Relaxed surfaces of Cu2BeGeSe4 (I-42m)

Miller indices refer to the conventional cell with roughly a = 5.4 Å, c = 11.3 Å. A slab's termination, or an adsorbate's site, needn't be the most stable one. Unless it was free, the lattice is the bulk crystal's, which may come from another functional.

A (110) slab (3 Be, 6 Cu, 3 Ge and 12 Se atoms), relaxed in r2SCAN with the first 8 atoms held:
24
Lattice="6.776 0 0 -2.5014 6.2974 0 0 0 23.7451" pbc="T T F"
Se 3.274 2.377 10.876
Cu 3.388 0 10.967
Cu -1.251 3.149 10.967
Se -1.365 5.526 11.058
Be 0 0 12.869
Se -0.119 2.27 12.869
Ge 2.137 3.149 12.869
Se 2.121 5.57 12.869
Se 2.996 2.566 7.037
Se -1.323 5.497 7.124
Cu 3.168 0.381 7.687
Cu 5.09 3.213 7.687
Be 2.178 3.121 8.962
Ge -2.451 6.263 9.037
Se 0.003 2.387 9.058
Se 2.057 5.413 9.058
Se -1.393 5.545 14.631
Se 3.259 2.387 14.877
Cu -1.213 3.172 14.852
Cu 0.879 6.254 14.852
Be 1.759 3.405 16.222
Se -0.071 2.427 16.818
Se 1.993 5.468 16.818
Ge -2.377 6.213 16.854

A (112) slab (4 Be, 8 Cu, 4 Ge and 16 Se atoms), relaxed in r2SCAN with the first 16 atoms held:
32
Lattice="6.776 0 0 0 7.6112 0 0 0 24.4644" pbc="T T F"
Se 2.256 3.806 10.219
Se 5.64 1.812 10.326
Se 5.64 5.799 10.326
Se 2.154 0 10.369
Be 0 0 11.097
Cu 3.388 1.903 11.097
Ge 0 3.806 11.097
Cu 3.388 5.708 11.097
Se 0.119 0 13.367
Se 3.502 1.994 13.474
Se 0.017 3.806 13.518
Se 3.502 5.617 13.474
Ge 4.639 0 14.246
Cu 1.251 1.903 14.246
Be 4.639 3.806 14.246
Cu 1.251 5.708 14.246
Se 4.382 0 7.094
Se 1.055 1.965 7.075
Se 1.055 5.647 7.075
Se 4.24 3.806 7.195
Ge 2.138 0 7.907
Cu 5.519 1.952 7.865
Be 2.154 3.806 7.9
Cu 5.519 5.659 7.865
Se 4.725 3.806 16.453
Se 4.663 0 16.696
Se 1.476 1.872 16.721
Se 1.476 5.74 16.721
Be 2.484 0 16.829
Cu 5.973 1.912 16.815
Cu 5.973 5.699 16.815
Ge 2.682 3.806 17.873

A (001) slab (3 Be, 6 Cu, 3 Ge and 12 Se atoms), relaxed in r2SCAN:
24
Lattice="5.3819 0 0 0 5.3819 0 0 0 30.9592" pbc="T T F"
Cu 0 2.691 8.089
Se 3.902 1.108 8.464
Se 1.48 4.274 8.464
Be 0 0 9.847
Ge 2.691 2.691 9.868
Se 1.263 1.297 11.252
Se 4.118 4.085 11.252
Cu 2.691 0 12.649
Cu 0 2.691 12.701
Se 3.967 1.403 14.106
Se 1.415 3.979 14.106
Ge 0 0 15.48
Be 2.691 2.691 15.48
Se 1.415 1.403 16.853
Se 3.967 3.979 16.853
Cu 2.691 0 18.31
Cu 0 2.691 18.258
Se 4.118 1.297 19.707
Se 1.263 4.085 19.707
Be 0 0 21.112
Ge 2.691 2.691 21.091
Se 1.48 1.108 22.495
Se 3.902 4.274 22.495
Cu 0 2.691 22.871

A (111) slab (6 Be, 12 Cu, 6 Ge and 24 Se atoms), relaxed in r2SCAN with the first 19 atoms held:
48
Lattice="7.6112 0 0 -3.8056 11.841 0 0 0 24.5959" pbc="T T F"
Be 0 6.532 10.319
Ge 3.806 6.532 10.319
Se 3.806 1.941 10.674
Se 0 1.883 10.846
Cu 1.903 3.266 11.219
Cu 5.708 3.266 11.219
Se -1.994 10.54 11.679
Se 1.994 10.54 11.679
Be 0 0 12.12
Ge 3.806 0 12.12
Se 0 7.25 12.476
Se 3.806 7.192 12.648
Cu -1.903 8.575 13.021
Cu 1.903 8.575 13.021
Se 1.994 4.008 13.481
Se 5.617 4.008 13.481
Ge 0 5.309 13.922
Be 3.806 5.309 13.922
Se 0 0.718 14.277
Se 3.806 2.722 6.982
Se 0 3.049 7.175
Cu 2.088 3.833 8.002
Cu 5.523 3.833 8.002
Se -1.852 11.661 7.997
Se 1.852 11.661 7.997
Ge 0 1.09 8.52
Be 3.806 1.098 8.455
Se 3.806 8.411 8.889
Se 0 8.279 9.042
Cu -1.854 9.682 9.381
Cu 1.854 9.682 9.381
Se 1.82 5.237 9.853
Se 5.791 5.237 9.853
Se 3.806 0.7 14.465
Cu 1.851 2.071 14.96
Cu 5.76 2.071 14.96
Be 0 10.465 15.18
Se -1.861 9.408 15.351
Se 1.861 9.408 15.351
Se 3.806 5.904 16.041
Cu -1.896 7.207 16.044
Cu 1.896 7.207 16.044
Ge 3.806 10.93 16.145
Se 0 5.847 16.296
Be 0 3.679 16.988
Se 1.861 2.639 17.273
Se 5.75 2.639 17.273
Ge 3.806 4.137 17.894

A (102) slab (6 Be, 12 Cu, 6 Ge and 24 Se atoms), relaxed in r2SCAN:
48
Lattice="5.3819 0 0 0 15.5431 0 0 0 23.9781" pbc="T T F"
Se 1.327 3.77 6.908
Se 1.601 11.427 6.875
Ge 2.715 1.829 7.13
Se 1.3 7.818 7.139
Se 1.125 15.526 7.142
Cu 2.287 5.72 7.643
Cu 2.225 13.528 7.605
Be 2.384 9.666 7.7
Cu 0.263 11.701 8.793
Cu 0.122 3.838 8.954
Se 4.165 13.647 8.995
Be 0.028 0.027 9.073
Ge 0.014 7.758 9.122
Se 4.107 9.803 9.055
Se 4.144 1.881 9.151
Se 4.037 5.761 9.188
Se 1.368 0.089 10.939
Se 1.446 4.039 10.985
Cu 2.728 9.823 11.001
Se 1.302 11.736 11.021
Ge 2.774 13.655 10.985
Cu 2.736 2.037 11.065
Be 2.752 5.889 11.061
Se 1.472 7.783 11.071
Cu 0.045 0.144 12.914
Se 4.163 9.941 12.907
Be 0.061 11.835 12.917
Se 4.059 2.092 13.039
Ge 0.083 4.069 12.993
Se 3.993 5.988 12.958
Cu 0.037 7.901 12.977
Se 4.137 13.685 12.993
Se 1.453 0.3 14.827
Se 1.346 11.963 14.79
Be 2.719 2.154 14.906
Se 1.416 7.921 14.923
Ge 2.705 9.966 14.856
Se 1.474 4.077 14.983
Cu 2.813 13.886 15.025
Cu 2.954 6.023 15.186
Be 5.075 8.058 16.278
Cu 4.978 12.004 16.335
Cu 4.916 4.196 16.373
Ge 0.024 0.352 16.848
Se 3.816 2.198 16.836
Se 3.991 9.906 16.839
Se 4.292 6.297 17.103
Se 4.018 13.954 17.07
